Relaxed point defects in KNaCdTe2 (P3m1)

Each is one defect in a periodic cell, named by the atoms that it adds and removes. Nearby atoms may have rearranged, and its site needn't be the most stable one. Unless it was free, the lattice is the bulk crystal's, which may come from another functional.

One interstitial H atom (Cd8HK8Na8Te16, net moment 1 μB), relaxed in r2SCAN+rVV10 with the lattice free:
41
Lattice="4.8464 8.3943 0 4.8464 -8.3943 0 0 16.7886 -16.6672" pbc="T T T"
K 7.227 20.964 -16.632
Te 2.38 18.166 -15.357
Te 4.773 13.951 -14.508
Te 7.227 18.201 -14.508
Te 4.834 22.345 -14.508
Na 5.007 11.053 -13.764
Na 2.38 15.603 -13.764
Na 4.6 19.447 -13.764
Na 7.227 15.368 -13.719
H 7.227 9.771 -13.263
Cd 4.804 5.574 -11.7
Cd 2.38 9.772 -11.7
Cd 4.803 13.968 -11.7
Cd 7.227 9.771 -11.354
Te 4.839 2.797 -10.601
Te 7.227 6.932 -10.601
Te 2.38 6.973 -10.625
Te 4.767 11.191 -10.601
K 7.227 4.175 -8.321
K 4.8 8.37 -8.33
K 9.654 8.37 -8.33
K 7.227 12.574 -8.33
Te 4.811 5.57 -6.274
Te 2.38 9.781 -6.274
Te 4.795 13.964 -6.274
Te 7.227 9.771 -6.235
Na 2.38 6.973 -5.485
Na 4.801 2.775 -5.429
Na 7.227 6.976 -5.429
Na 4.806 11.169 -5.429
Cd 4.767 -2.841 -3.446
Cd 2.38 1.377 -3.382
Cd 7.227 1.419 -3.446
Cd 4.84 5.553 -3.446
Te 7.227 -1.421 -2.446
Te 4.79 -5.61 -2.342
Te 2.38 -1.437 -2.342
Te 4.817 2.784 -2.342
K 7.227 -4.013 -0.127
K 4.982 -0.125 -0.127
K 9.471 -0.125 -0.127
